Relaxed structures from a DFT study of Ge on Si's site at the 90° Shockley partial in Si (Fd-3m)

They can include metastable forms and reference structures, such as a clean host or a free molecule. Learned potentials proposed many of the starting structures, and made any amorphous part.

The defect in the dipole's cell (GeSi575), relaxed in r2SCAN:
576
Lattice="18.8602 -18.9094 0.0129 21.0645 18.9094 -0.0214 0 0 15.3992" pbc="T T T"
Si 19.641 -16.15 0.018
Si 21.829 -15.348 0.019
Si 15.072 -12.996 0.015
Si 21.738 -12.991 0.014
Si 17.293 -12.202 0.017
Si 23.923 -12.162 0.012
Si 10.549 -9.865 0.017
Si 17.262 -9.836 0.013
Si 23.898 -9.821 0.009
Si 19.488 -9.052 0.012
Si 19.52 -6.691 0.012
Si 26.124 -6.703 0.001
Si 8.259 -5.883 0.01
Si 15.07 -5.896 0.005
Si 21.748 -5.902 0.008
Si 28.336 -5.939 0.023
Si 28.376 -3.596 0.031
Si 15.168 -3.53 0.004
Si 21.853 -3.543 0.009
Si 3.68 -2.757 0.02
Si 17.442 -2.756 0.005
Si 24.088 -2.753 0.001
Si 17.739 -0.406 0.013
Si 1.083 0.397 0.029
Si 19.978 0.398 -0.005
Si 20.26 2.748 0.006
Si 34.016 2.706 0.015
Si 7.34 2.79 0.001
Si 13.744 2.894 0.017
Si 29.333 3.431 0.045
Si 22.51 3.543 0.006
Si 36.225 3.549 0.005
Si 15.954 3.605 0.007
Si 29.362 5.829 0.022
Si 16.016 5.94 0.01
Si 22.617 5.902 0.005
Si 31.61 6.643 0
Si 18.226 6.711 0.003
Si 24.862 6.678 0.007
Si 24.892 9.045 0.004
Si 11.644 9.062 -0.009
Si 18.248 9.057 0.005
Si 13.849 9.825 0.025
Si 20.456 9.849 -0.001
Si 27.128 9.828 0.015
Si 20.421 12.205 -0.004
Si 27.103 12.204 0.002
Si 16.02 12.941 -0.012
Si 22.63 12.995 -0.005
Si 22.536 15.354 -0.008
Si 18.104 16.135 -0.012
Si 3.348 -0.398 0.081
Si 7.63 0.428 0.071
Si 13.827 12.157 0.057
Si 30.591 -2.89 0.153
Si 13.349 0.612 0.263
Ge 31.123 -0.603 0.657
Si 11.136 0.616 1.254
Si 33.367 -0.608 1.671
Si 11.72 -3.424 1.806
Si 10.579 2.867 1.76
Si 16.324 -16.146 1.942
Si 18.525 -15.344 1.944
Si 18.424 -12.988 1.939
Si 25.024 -12.96 1.923
Si 13.897 -12.255 1.938
Si 20.631 -12.197 1.937
Si 13.893 -9.862 1.93
Si 20.598 -9.841 1.933
Si 27.187 -9.82 1.907
Si 16.133 -9.062 1.939
Si 29.405 -9.096 1.927
Si 9.431 -9.041 1.943
Si 22.806 -9.042 1.935
Si 29.401 -6.777 1.934
Si 16.167 -6.686 1.941
Si 22.834 -6.692 1.933
Si 9.435 -6.637 1.93
Si 18.414 -5.907 1.938
Si 25.05 -5.909 1.926
Si 11.687 -5.823 1.869
Si 25.14 -3.557 1.929
Si 4.833 -3.535 1.949
Si 18.518 -3.543 1.94
Si 33.752 -2.899 1.929
Si 20.77 -2.751 1.931
Si 14.057 -2.701 1.908
Si 21.046 -0.4 1.914
Si 27.602 -0.426 1.889
Si 23.318 0.39 1.864
Si 37.709 0.403 1.914
Si 23.621 2.739 1.919
Si 4.076 2.76 1.934
Si 16.967 2.756 1.937
Si 32.732 3.384 1.933
Si 19.193 3.546 1.934
Si 25.915 3.49 1.916
Si 6.227 3.608 1.905
Si 12.712 3.73 1.921
Si 32.721 5.8 1.922
Si 19.297 5.902 1.929
Si 25.988 5.867 1.922
Si 12.735 6.037 1.931
Si 14.95 6.739 1.935
Si 21.521 6.698 1.928
Si 8.342 6.767 1.862
Si 28.267 9.029 1.938
Si 14.954 9.066 1.946
Si 21.555 9.057 1.927
Si 17.153 9.848 1.929
Si 23.78 9.846 1.926
Si 17.117 12.191 1.927
Si 23.755 12.211 1.923
Si 19.309 12.989 1.922
Si 25.978 13.009 1.926
Si 19.211 15.34 1.914
Si 21.396 16.143 1.915
Si 21.081 18.502 1.925
Si 31.596 -6.015 2.023
Si 27.357 -2.786 1.959
Si 7.057 -2.706 1.956
Si 14.53 -0.373 2.009
Si 4.479 0.414 2
Si 16.748 0.401 1.961
Si 30.379 2.656 2.038
Si 28.25 6.629 1.961
Si 31.577 -3.691 2.091
Si 6.792 -0.339 2.107
Si 29.783 0.362 2.349
Si 11.234 -0.342 3.462
Si 34.26 0.339 3.685
Si 9.469 3.683 3.695
Si 26.09 -9.07 3.839
Si 12.776 -9.031 3.847
Si 12.792 -6.631 3.825
Si 24.074 -2.759 3.849
Si 10.659 -2.648 3.754
Si 24.289 -0.405 3.827
Si 36.57 -0.416 3.787
Si 1.103 0.405 3.845
Si 26.505 0.37 3.781
Si 33.987 2.705 3.83
Si 13.686 2.783 3.827
Si 22.523 3.54 3.845
Si 36.211 3.533 3.836
Si 22.629 5.904 3.848
Si 9.45 6.008 3.764
Si 24.876 6.683 3.844
Si 24.91 9.059 3.846
Si 20.413 12.194 3.848
Si 27.146 12.252 3.847
Si 22.62 12.985 3.846
Si 22.519 15.342 3.84
Si 18.108 16.145 3.838
Si 19.648 -16.146 3.869
Si 21.833 -15.342 3.87
Si 15.065 -13.011 3.859
Si 21.735 -12.992 3.862
Si 17.289 -12.213 3.861
Si 23.927 -12.194 3.857
Si 10.547 -9.871 3.864
Si 23.89 -9.851 3.856
Si 17.263 -9.848 3.859
Si 19.488 -9.06 3.858
Si 19.521 -6.701 3.857
Si 26.093 -6.742 3.85
Si 28.308 -6.04 3.854
Si 15.054 -5.87 3.864
Si 21.745 -5.905 3.856
Si 8.322 -5.804 3.864
Si 28.33 -3.733 3.865
Si 21.848 -3.55 3.852
Si 34.818 -3.614 3.88
Si 15.128 -3.493 3.87
Si 8.31 -3.388 3.854
Si 3.655 -2.766 3.864
Si 17.421 -2.743 3.867
Si 3.335 -0.406 3.87
Si 17.723 -0.393 3.922
Si 13.431 0.425 3.901
Si 19.995 0.397 3.872
Si 20.272 2.748 3.855
Si 26.983 2.699 3.879
Si 7.295 2.892 3.856
Si 15.902 3.554 3.857
Si 29.354 5.826 3.919
Si 15.993 5.906 3.859
Si 31.608 6.634 3.855
Si 18.208 6.688 3.853
Si 11.643 6.773 3.852
Si 18.237 9.038 3.85
Si 11.639 9.092 3.859
Si 13.857 9.814 3.879
Si 20.445 9.838 3.852
Si 27.15 9.86 3.855
Si 13.842 12.136 3.912
Si 16.02 12.954 3.863
Si 30.463 -2.868 4.023
Si 29.32 3.429 3.985
Si 7.704 0.602 4.123
Si 29.902 -0.617 4.539
Si 9.908 0.607 5.123
Si 27.688 -0.616 5.527
Si 10.446 2.851 5.628
Si 11.71 -3.434 5.739
Si 33.414 -0.431 5.715
Si 37.7 0.396 5.705
Si 8.357 6.748 5.714
Si 21.105 18.51 5.743
Si 16.3 -16.155 5.786
Si 18.508 -15.356 5.792
Si 18.413 -12.998 5.79
Si 25.023 -12.944 5.796
Si 13.941 -12.206 5.784
Si 20.622 -12.208 5.788
Si 20.587 -9.852 5.786
Si 13.915 -9.83 5.771
Si 27.194 -9.828 5.76
Si 22.795 -9.06 5.78
Si 29.4 -9.065 5.794
Si 9.429 -9.047 5.79
Si 16.15 -9.048 5.782
Si 16.181 -6.681 5.778
Si 22.816 -6.714 5.782
Si 29.397 -6.743 5.802
Si 9.434 -6.646 5.786
Si 31.601 -6.001 5.843
Si 18.425 -5.906 5.781
Si 25.027 -5.944 5.776
Si 11.681 -5.831 5.763
Si 4.818 -3.551 5.78
Si 25.087 -3.609 5.779
Si 18.532 -3.547 5.78
Si 27.296 -2.899 5.769
Si 20.781 -2.751 5.78
Si 33.704 -2.794 5.783
Si 7.027 -2.709 5.771
Si 14.018 -2.695 5.818
Si 21.061 -0.401 5.791
Si 4.319 0.408 5.821
Si 16.589 0.407 5.845
Si 23.299 0.404 5.774
Si 16.955 2.749 5.784
Si 4.08 2.772 5.782
Si 23.598 2.753 5.781
Si 19.189 3.539 5.777
Si 25.872 3.528 5.782
Si 32.859 3.508 5.787
Si 6.236 3.63 5.8
Si 12.659 3.583 5.754
Si 12.703 5.928 5.762
Si 19.295 5.898 5.777
Si 25.972 5.894 5.781
Si 32.784 5.881 5.776
Si 14.916 6.694 5.785
Si 21.523 6.688 5.774
Si 28.227 6.667 5.812
Si 14.938 9.034 5.8
Si 21.555 9.049 5.773
Si 28.257 9.052 5.788
Si 17.145 9.815 5.777
Si 23.78 9.834 5.772
Si 17.121 12.156 5.773
Si 23.75 12.199 5.768
Si 19.306 12.987 5.771
Si 25.971 12.994 5.77
Si 19.216 15.344 5.765
Si 21.404 16.146 5.766
Si 31.578 -3.677 5.895
Si 6.527 -0.374 5.883
Si 14.266 -0.334 5.947
Si 30.635 2.681 5.89
Si 31.23 0.372 6.177
Si 9.814 -0.373 7.309
Si 26.77 0.331 7.54
Si 10.408 -2.681 7.596
Si 24.449 -0.41 7.64
Si 34.518 0.371 7.602
Si 9.465 3.676 7.587
Si 9.442 5.998 7.641
Si 19.642 -16.149 7.718
Si 21.83 -15.348 7.719
Si 15.072 -12.996 7.714
Si 21.739 -12.99 7.713
Si 17.293 -12.201 7.716
Si 23.923 -12.161 7.712
Si 10.549 -9.864 7.717
Si 17.262 -9.836 7.712
Si 23.899 -9.819 7.708
Si 12.785 -9.052 7.698
Si 19.488 -9.052 7.711
Si 26.107 -9.038 7.685
Si 12.814 -6.666 7.675
Si 19.519 -6.691 7.711
Si 26.127 -6.699 7.7
Si 8.259 -5.883 7.71
Si 15.07 -5.896 7.705
Si 21.747 -5.902 7.708
Si 28.34 -5.932 7.722
Si 28.384 -3.587 7.73
Si 34.808 -3.633 7.684
Si 8.185 -3.51 7.698
Si 15.168 -3.53 7.704
Si 21.852 -3.543 7.709
Si 3.68 -2.757 7.719
Si 17.442 -2.756 7.705
Si 24.086 -2.753 7.701
Si 17.738 -0.406 7.713
Si 36.727 -0.411 7.662
Si 1.085 0.397 7.729
Si 19.976 0.398 7.696
Si 20.259 2.748 7.706
Si 27.023 2.693 7.667
Si 34.017 2.706 7.714
Si 7.34 2.791 7.701
Si 13.744 2.894 7.716
Si 29.332 3.433 7.746
Si 22.509 3.544 7.706
Si 36.226 3.549 7.704
Si 15.954 3.604 7.707
Si 29.361 5.83 7.722
Si 16.016 5.939 7.709
Si 22.617 5.903 7.704
Si 31.609 6.644 7.699
Si 11.646 6.74 7.682
Si 18.227 6.71 7.703
Si 24.861 6.678 7.707
Si 24.892 9.046 7.703
Si 11.644 9.062 7.69
Si 18.248 9.056 7.705
Si 13.849 9.825 7.724
Si 20.456 9.849 7.698
Si 27.127 9.83 7.715
Si 20.422 12.205 7.696
Si 27.102 12.205 7.701
Si 16.021 12.941 7.688
Si 22.631 12.995 7.695
Si 22.537 15.354 7.692
Si 18.104 16.134 7.688
Si 3.35 -0.398 7.78
Si 7.63 0.428 7.771
Si 13.827 12.158 7.756
Si 30.598 -2.854 7.855
Si 13.349 0.612 7.963
Si 31.137 -0.61 8.361
Si 11.135 0.616 8.954
Si 33.342 -0.606 9.362
Si 11.72 -3.424 9.505
Si 10.579 2.867 9.459
Si 16.326 -16.145 9.641
Si 18.526 -15.344 9.643
Si 18.424 -12.988 9.638
Si 25.025 -12.959 9.622
Si 13.897 -12.255 9.638
Si 20.631 -12.197 9.636
Si 13.893 -9.862 9.63
Si 20.598 -9.841 9.633
Si 27.187 -9.82 9.606
Si 16.133 -9.062 9.639
Si 29.405 -9.096 9.626
Si 9.431 -9.041 9.643
Si 22.806 -9.042 9.634
Si 29.401 -6.777 9.632
Si 16.167 -6.686 9.641
Si 22.835 -6.692 9.632
Si 9.435 -6.636 9.63
Si 18.414 -5.907 9.637
Si 25.05 -5.91 9.625
Si 11.687 -5.823 9.569
Si 25.14 -3.558 9.628
Si 4.834 -3.534 9.648
Si 18.518 -3.543 9.64
Si 33.749 -2.896 9.628
Si 20.769 -2.751 9.63
Si 14.057 -2.701 9.608
Si 21.045 -0.4 9.614
Si 27.608 -0.429 9.583
Si 23.317 0.39 9.565
Si 37.713 0.403 9.612
Si 23.62 2.74 9.619
Si 4.076 2.761 9.633
Si 16.967 2.755 9.637
Si 32.733 3.386 9.63
Si 19.193 3.546 9.634
Si 25.914 3.49 9.616
Si 6.227 3.608 9.605
Si 12.712 3.73 9.621
Si 32.721 5.801 9.621
Si 19.297 5.901 9.629
Si 25.988 5.868 9.621
Si 12.735 6.037 9.63
Si 14.95 6.738 9.634
Si 21.521 6.697 9.628
Si 8.342 6.767 9.562
Si 28.266 9.03 9.637
Si 14.954 9.065 9.644
Si 21.555 9.057 9.627
Si 17.153 9.848 9.629
Si 23.78 9.846 9.626
Si 17.117 12.191 9.627
Si 23.755 12.211 9.623
Si 19.309 12.988 9.622
Si 25.979 13.009 9.626
Si 19.211 15.339 9.614
Si 21.397 16.143 9.615
Si 21.084 18.502 9.624
Si 31.593 -6.012 9.719
Si 27.356 -2.786 9.657
Si 7.057 -2.706 9.656
Si 14.53 -0.373 9.709
Si 4.481 0.414 9.7
Si 16.747 0.401 9.661
Si 30.383 2.647 9.73
Si 28.249 6.631 9.659
Si 31.576 -3.688 9.787
Si 6.793 -0.339 9.806
Si 29.805 0.339 10.016
Si 11.234 -0.342 11.162
Si 34.261 0.338 11.374
Si 9.469 3.683 11.395
Si 26.089 -9.07 11.539
Si 12.776 -9.031 11.546
Si 26.093 -6.743 11.55
Si 12.792 -6.631 11.524
Si 24.075 -2.759 11.548
Si 10.659 -2.648 11.453
Si 24.295 -0.405 11.525
Si 36.571 -0.416 11.481
Si 1.105 0.405 11.544
Si 26.513 0.369 11.477
Si 33.989 2.704 11.527
Si 13.685 2.783 11.527
Si 22.524 3.54 11.545
Si 36.212 3.533 11.535
Si 22.629 5.904 11.548
Si 9.45 6.008 11.464
Si 24.876 6.683 11.544
Si 24.91 9.059 11.546
Si 20.413 12.195 11.548
Si 27.146 12.252 11.546
Si 22.62 12.985 11.546
Si 22.519 15.342 11.54
Si 18.108 16.145 11.537
Si 19.648 -16.146 11.568
Si 21.833 -15.342 11.57
Si 15.065 -13.01 11.558
Si 21.735 -12.992 11.562
Si 17.289 -12.213 11.561
Si 23.927 -12.194 11.557
Si 10.548 -9.871 11.563
Si 23.89 -9.851 11.555
Si 17.263 -9.848 11.559
Si 19.488 -9.06 11.558
Si 19.521 -6.7 11.557
Si 28.308 -6.042 11.553
Si 15.054 -5.87 11.564
Si 21.745 -5.905 11.555
Si 8.322 -5.804 11.564
Si 28.33 -3.734 11.562
Si 34.817 -3.611 11.579
Si 15.128 -3.493 11.569
Si 21.848 -3.55 11.552
Si 8.31 -3.388 11.554
Si 3.655 -2.767 11.564
Si 17.421 -2.743 11.567
Si 3.336 -0.406 11.569
Si 17.723 -0.393 11.622
Si 13.431 0.425 11.601
Si 19.995 0.397 11.572
Si 20.272 2.748 11.555
Si 26.985 2.698 11.577
Si 7.295 2.893 11.556
Si 15.902 3.554 11.557
Si 29.355 5.824 11.614
Si 15.993 5.906 11.559
Si 31.608 6.635 11.554
Si 18.208 6.688 11.553
Si 11.643 6.772 11.551
Si 18.237 9.039 11.55
Si 11.638 9.092 11.558
Si 13.857 9.814 11.576
Si 20.445 9.838 11.552
Si 27.15 9.86 11.555
Si 13.842 12.136 11.607
Si 16.019 12.956 11.561
Si 30.464 -2.873 11.721
Si 29.321 3.426 11.676
Si 7.704 0.603 11.823
Si 29.906 -0.622 12.219
Si 9.907 0.607 12.823
Si 27.695 -0.617 13.223
Si 10.445 2.851 13.327
Si 11.71 -3.434 13.439
Si 33.421 -0.428 13.406
Si 37.701 0.396 13.401
Si 8.357 6.747 13.414
Si 21.105 18.51 13.441
Si 16.3 -16.155 13.486
Si 18.508 -15.357 13.492
Si 18.413 -12.998 13.489
Si 25.023 -12.945 13.496
Si 13.941 -12.206 13.483
Si 20.622 -12.208 13.488
Si 20.587 -9.852 13.486
Si 13.915 -9.83 13.47
Si 27.194 -9.829 13.459
Si 22.795 -9.06 13.479
Si 29.4 -9.066 13.493
Si 9.429 -9.048 13.49
Si 16.151 -9.047 13.481
Si 16.181 -6.68 13.478
Si 22.816 -6.714 13.481
Si 29.397 -6.745 13.501
Si 9.434 -6.646 13.486
Si 31.603 -6.007 13.54
Si 18.426 -5.905 13.481
Si 25.027 -5.945 13.475
Si 11.681 -5.832 13.463
Si 4.818 -3.552 13.48
Si 25.088 -3.609 13.477
Si 18.532 -3.547 13.479
Si 27.298 -2.899 13.467
Si 20.782 -2.751 13.479
Si 33.702 -2.793 13.482
Si 7.027 -2.709 13.47
Si 14.018 -2.695 13.518
Si 21.064 -0.401 13.49
Si 4.319 0.408 13.521
Si 16.589 0.407 13.545
Si 23.303 0.403 13.472
Si 16.955 2.749 13.484
Si 4.08 2.772 13.482
Si 23.6 2.753 13.48
Si 19.19 3.539 13.476
Si 25.874 3.527 13.481
Si 32.86 3.509 13.485
Si 6.236 3.63 13.5
Si 12.658 3.584 13.454
Si 12.703 5.929 13.462
Si 19.295 5.898 13.477
Si 25.972 5.893 13.48
Si 32.785 5.882 13.475
Si 14.916 6.695 13.484
Si 21.523 6.688 13.474
Si 28.228 6.665 13.51
Si 14.937 9.035 13.499
Si 21.555 9.049 13.473
Si 28.258 9.05 13.487
Si 17.144 9.816 13.476
Si 23.78 9.834 13.472
Si 17.121 12.158 13.472
Si 23.75 12.199 13.468
Si 19.305 12.988 13.471
Si 25.971 12.993 13.47
Si 19.215 15.345 13.465
Si 21.404 16.147 13.466
Si 31.579 -3.685 13.59
Si 6.527 -0.374 13.583
Si 14.266 -0.334 13.646
Si 30.635 2.687 13.581
Si 31.239 0.384 13.835
Si 9.814 -0.373 15.009
Si 26.776 0.331 15.238
Si 10.408 -2.681 15.296
Si 24.453 -0.41 15.34
Si 34.521 0.372 15.299
Si 9.465 3.676 15.287
Si 9.442 5.998 15.341
Si 12.785 -9.052 15.397
Si 26.105 -9.041 15.385
Si 12.814 -6.667 15.374
Si 34.808 -3.633 15.382
Si 8.185 -3.51 15.398
Si 36.729 -0.409 15.359
Si 27.025 2.692 15.367
Si 11.646 6.74 15.382
